Relaxed structures from a DFT study of these cases:
- an N dangling bond (backed by two Ga and one Al) with S in place of the N near the interface of Al2O3 on Al0.25Ga0.75N(0001)
- an N dangling bond (backed by two Ga and one Al) near the interface of Al2O3 on Al0.25Ga0.75N(0001)

They can include metastable forms and reference structures, such as a clean host or a free molecule. Learned potentials proposed many of the starting structures, and made any amorphous part.

A periodic cell (Al71Ga56H3N74O79S), relaxed in HSE06:
284
Lattice="11.4785 0 0 -0.4415 11.47 0 -0.3357 -0.4538 23.5157" pbc="T T T"
N 3.494 0.877 0.019
N 5.575 3.18 0.053
N 2.542 3.951 0.129
N 10.915 4.758 0.128
N 7.856 5.49 0.075
N 0.781 10.146 0.073
N 0.347 1.698 0.215
N 8.705 2.393 0.158
N 4.763 6.275 0.22
N 6.903 8.603 0.2
N 6.536 0.179 0.328
N 9.99 7.857 0.331
N 3.971 9.368 0.259
N 9.102 10.932 0.339
Al 5.17 1.463 0.733
Ga 2.187 2.148 0.732
Ga 7.342 3.72 0.691
Ga 10.444 2.989 0.765
Ga 4.323 4.459 0.777
Ga 1.186 5.117 0.827
Ga 9.571 5.999 0.817
Ga 6.573 6.759 0.788
Ga 2.561 10.627 0.767
Ga 10.937 11.372 0.82
Al 8.272 0.725 0.893
Al 3.63 7.613 0.868
Ga 0.259 8.446 0.861
Ga 8.637 9.11 0.91
Al 5.674 9.865 0.873
N 5.165 1.395 2.682
N 2.147 2.164 2.711
N 10.505 2.967 2.719
N 7.393 3.728 2.696
N 4.311 4.491 2.738
N 6.527 6.802 2.747
N 3.413 7.567 2.733
N 2.546 10.669 2.729
N 8.234 0.686 2.772
N 1.233 5.287 2.761
N 9.61 6.015 2.772
N 0.381 8.316 2.787
N 8.717 9.096 2.826
N 5.658 9.898 2.76
N 10.939 11.376 2.763
Al 3.439 0.931 3.346
Ga 5.635 3.193 3.326
Al 1.681 7.045 3.341
Al 6.497 0.189 3.35
Ga 0.359 1.7 3.366
Ga 8.726 2.477 3.366
Ga 2.551 3.967 3.356
Ga 10.938 4.744 3.393
Ga 7.83 5.502 3.366
Ga 4.759 6.278 3.362
Ga 10.057 7.808 3.39
Ga 6.948 8.582 3.416
Ga 3.867 9.377 3.359
Ga 0.804 10.124 3.405
Ga 9.156 10.894 3.404
N 6.519 0.18 5.25
N 3.402 0.897 5.263
N 0.31 1.723 5.322
N 8.78 2.477 5.324
N 5.643 3.214 5.285
N 2.543 3.975 5.305
N 10.925 4.707 5.348
N 7.81 5.544 5.319
N 4.794 6.314 5.316
N 1.664 7.036 5.252
N 10.033 7.839 5.338
N 3.838 9.389 5.306
N 0.823 10.128 5.348
N 6.986 8.563 5.365
N 9.169 10.84 5.355
Ga 8.283 0.681 5.933
Ga 5.173 1.43 5.907
Ga 7.412 3.734 5.924
Ga 4.319 4.506 5.896
Ga 1.223 5.258 5.947
Ga 9.603 6.027 5.928
Al 6.53 6.807 5.916
Ga 3.424 7.581 5.912
Ga 0.349 8.325 5.933
Al 8.733 9.087 5.937
Ga 5.631 9.87 5.921
Al 2.549 10.633 5.93
Ga 11.387 -0.081 5.969
Ga 2.094 2.192 5.952
Al 10.502 2.958 5.954
N 4.271 4.496 7.835
N 6.534 6.807 7.802
N 8.754 9.099 7.832
N 2.567 10.608 7.829
N -0.056 -0.051 7.925
N 8.285 0.706 7.891
N 5.16 1.446 7.857
N 2.059 2.228 7.928
N 10.499 2.905 7.864
N 7.438 3.701 7.875
N 1.253 5.228 7.924
N 9.619 6.013 7.867
N 3.432 7.622 7.865
N 0.351 8.315 7.883
N 5.586 9.877 7.866
Ga 5.627 3.236 8.443
Ga 4.758 6.299 8.415
Ga 6.962 8.619 8.442
Ga 6.501 0.193 8.507
Ga 3.396 0.922 8.514
Al 0.331 1.689 8.547
Al 8.749 2.45 8.464
Al 2.573 3.972 8.48
Ga 10.909 4.72 8.506
Ga 7.842 5.524 8.471
Ga 1.681 7.054 8.508
Ga 10.061 7.794 8.507
Al 3.857 9.378 8.47
Ga 0.81 10.093 8.537
Ga 9.195 10.886 8.504
N 8.778 2.472 10.345
N 4.77 6.279 10.335
N 5.604 3.271 10.378
N 2.653 3.981 10.39
N 7.813 5.538 10.418
N 6.94 8.699 10.375
N 3.855 9.414 10.366
N 9.217 10.884 10.45
N 6.462 0.207 10.467
N 3.368 0.892 10.482
N 0.305 1.682 10.496
N 10.878 4.7 10.476
N 1.696 7.029 10.48
N 10.065 7.76 10.453
N 0.852 10.043 10.501
Ga 7.406 3.717 10.918
Ga 1.237 5.201 10.891
Ga 5.124 1.514 11.03
Al 10.46 2.933 11.043
Al 4.385 4.562 10.987
Ga 6.505 6.867 10.96
Ga 3.498 7.597 10.972
Ga 8.75 9.107 11.002
Al 5.595 9.908 10.989
Ga 8.284 0.689 11.058
Ga 2.086 2.231 11.067
Ga 0.342 8.255 11.147
Al 2.555 10.601 11.111
Ga -0.057 -0.185 11.184
Ga 9.541 6.011 11.173
H 8.323 0.716 12.597
O 7.336 3.364 12.749
O 1.163 4.992 12.719
O 6.608 7.347 12.724
O 5.333 9.905 12.728
O 4.738 2.022 12.847
O 4.739 4.761 12.751
O 3.883 7.478 12.773
O 9.077 8.954 12.821
O 10.408 2.977 12.867
O 2.593 10.783 12.906
O 1.88 2.43 12.987
O 9.01 6.109 13.006
O 0.242 7.871 13.047
O -0.237 10.722 12.987
Al 5.693 3.381 13.627
Al 8.166 7.643 13.558
Al 8.758 2.846 13.746
Al 0.514 3.565 13.666
Al 5.33 8.292 13.694
Al 3.999 6.038 13.798
Al 0.843 6.37 13.787
Al 4.166 10.732 13.835
Al 10.581 9.189 13.947
Al 3.326 2.161 13.985
Al 1.143 11.149 14.188
O 8.697 1.276 14.62
O -0.359 5.348 14.593
O 2.417 6.169 14.65
O 5.551 0.397 14.814
O 4.156 3.527 14.845
Al 9.339 5.701 14.796
O 6.974 8.56 14.75
O 5.113 6.778 14.911
O 4.25 9.303 14.867
O 3.107 0.682 14.989
O 9.027 3.952 15.045
O 9.602 7.599 14.985
O 0.445 0.796 15.06
O 6.698 2.907 15.081
O 0.75 9.645 15.123
O 9.484 10.191 15.111
Al 10.173 0.442 15.257
Al 7.053 1.081 15.432
O 0.854 3.347 15.396
O 7.527 5.85 15.528
Al 8.016 9.539 15.836
Al 6.518 7.237 16.005
Al 7.507 4.135 16.178
Al -0.11 4.735 16.327
Al 4.523 0.75 16.352
Al 2.363 6.345 16.422
O 7.281 11.008 16.402
Al 0.554 1.924 16.552
Al 4.358 3.856 16.589
Al 4.032 9.027 16.556
O 2.516 8.098 16.729
O 10.316 1.275 16.779
O 9.753 5.685 16.804
Al 0.989 9.106 16.773
O 0.748 6.135 16.869
Al 9.648 7.466 16.908
O 6.161 1.33 17.031
O 7.99 8.17 16.974
O 3.823 2.26 17.131
O 5.937 4.414 17.227
O 5.314 7.945 17.218
O 3.275 5.11 17.29
O 10.806 8.774 17.299
O 3.954 10.659 17.295
O -0.2 3.399 17.542
O 8.497 3.697 17.661
Al 7.172 0.282 17.925
Al 9.619 2.38 17.949
O 1.513 1.322 17.992
O 1.554 9.802 18.363
Al 9.086 5.239 18.548
O 8.493 1.1 18.648
Al 3.262 2.231 18.807
O 9.72 7.107 18.844
Al 5.059 7.587 18.938
Al 5.889 4.549 19.048
Al 10.276 9.204 18.973
Al 1.516 -0.082 19.102
O 5.903 10.709 19.083
O 2.102 3.587 19.212
O 8.68 10.011 19.229
Al 4.085 10.571 19.212
O -0.638 10.917 19.186
Al 0.277 3.364 19.331
Al 2.928 5.216 19.252
O 4.651 5.923 19.298
O 3.737 8.735 19.254
O 1.682 6.562 19.378
O 3.393 0.522 19.466
O 10.56 2.059 19.48
O 4.787 3.193 19.523
O 10.652 4.835 19.462
Al 1.934 8.371 19.528
Al 9.845 0.391 19.57
O 7.531 5.119 19.568
Al -0.201 6.565 19.701
Al 7.1 9.61 19.736
O 6.468 8.028 19.821
O 0.1 8.416 19.967
O 1.562 -0.307 21.023
O 6.693 1.988 21.229
O 0.538 3.537 21.223
O 3.079 4.996 21.164
O 3.999 10.548 21.189
O 9.279 0.528 21.295
O 2.049 8.687 21.315
O 3.404 2.197 21.427
Al 5.212 2.857 21.404
O 5.794 4.675 21.422
O 10.684 6.252 21.421
Al 3.179 0.376 21.542
O 8.915 3.751 21.472
Al 7.584 5.046 21.505
O 7.219 9.68 21.508
O 7.966 6.849 21.617
O 4.794 7.558 21.614
O 10.007 9.198 21.641
Al 0.459 9.544 21.628
Al 10.568 4.449 21.724
Al 8.309 2.031 21.775
Al 2.234 3.548 21.754
Al 6.591 8.001 21.764
Al 4.467 5.805 21.861
Al 3.665 8.944 21.902
Al 9.579 7.463 22.015
Al 8.732 10.398 22.033
H 0.006 1.218 22.711
H 6.226 -0.295 22.82
S 1.391 6.616 23.343
